Relaxed surfaces of Zr4SiC2 (Cmcm)

Miller indices refer to the conventional cell with roughly a = 3.4 Å, b = 11.3 Å, c = 11.7 Å. A slab's termination, or an adsorbate's site, needn't be the most stable one. Unless it was free, the lattice is the bulk crystal's, which may come from another functional.

A (130) slab with O added as an adsorbate (C12OSi6Zr24), relaxed in r2SCAN with the first 22 atoms held:
43
Lattice="7.6354 0 0 0 11.7028 0 0 0 21.7167" pbc="T T F"
Si 7.359 8.777 6.084
Zr 2.34 8.777 6.467
Zr 5.177 7.125 6.715
Zr 5.177 10.429 6.715
C 2.968 6.646 6.912
C 2.968 10.908 6.912
Zr 0.601 5.96 7.233
Zr 0.601 11.595 7.233
C 5.909 0.716 7.269
C 5.909 5.136 7.269
Si 1.515 2.926 7.467
Zr 3.704 1.223 7.644
Zr 3.704 4.628 7.644
Zr 6.513 2.926 7.674
Zr 0.043 8.777 8.845
Si 5.046 8.777 8.898
Zr 2.831 7.165 9.2
Zr 2.831 10.389 9.2
C 0.573 6.568 9.37
C 0.573 10.987 9.37
Zr 5.938 0 9.608
Zr 5.938 5.851 9.608
C 3.666 0.717 9.854
C 3.666 5.135 9.854
Zr 1.409 1.311 10.011
Zr 1.408 4.54 10.011
Zr 4.207 2.926 10.343
Si 6.832 2.924 10.327
Zr 5.334 8.777 11.541
Zr 0.508 7.059 11.584
Zr 0.509 10.494 11.584
Si 2.698 8.776 11.749
Zr 3.659 0.136 11.983
Zr 3.659 5.715 11.983
C 5.963 6.578 11.96
C 5.963 10.975 11.96
C 1.306 0.767 12.218
C 1.305 5.084 12.217
Zr 6.736 1.338 12.583
Zr 6.736 4.512 12.582
Zr 1.777 2.926 12.843
Si 4.419 2.923 13.023
O 7.597 2.926 13.728

A (130) slab with O added as an adsorbate (C12OSi6Zr24), relaxed in r2SCAN with the first 22 atoms held:
43
Lattice="7.6354 0 0 0 11.7028 0 0 0 21.7167" pbc="T T F"
Si 7.359 8.777 6.084
Zr 2.34 8.777 6.467
Zr 5.177 7.125 6.715
Zr 5.177 10.429 6.715
C 2.968 6.646 6.912
C 2.968 10.908 6.912
Zr 0.601 5.96 7.233
Zr 0.601 11.595 7.233
C 5.909 0.716 7.269
C 5.909 5.136 7.269
Si 1.515 2.926 7.467
Zr 3.704 1.223 7.644
Zr 3.704 4.628 7.644
Zr 6.513 2.926 7.674
Zr 0.043 8.777 8.845
Si 5.046 8.777 8.898
Zr 2.831 7.165 9.2
Zr 2.831 10.389 9.2
C 0.573 6.568 9.37
C 0.573 10.987 9.37
Zr 5.938 0 9.608
Zr 5.938 5.851 9.608
C 3.656 0.721 9.846
C 3.656 5.13 9.846
Zr 1.398 1.302 10.027
Zr 1.399 4.549 10.027
Si 6.817 2.926 10.319
Zr 4.177 2.925 10.365
Zr 0.525 7.117 11.646
Zr 5.468 8.778 11.596
Zr 0.525 10.438 11.646
Si 2.815 8.778 11.71
C 5.883 6.416 11.885
C 5.882 11.138 11.885
Zr 3.635 0.075 11.973
Zr 3.636 5.777 11.973
C 1.273 0.798 12.325
C 1.275 5.054 12.325
Zr 6.703 1.297 12.509
Zr 6.704 4.555 12.51
O 7.295 8.777 12.563
Zr 1.9 2.925 12.767
Si 4.505 2.926 13.138
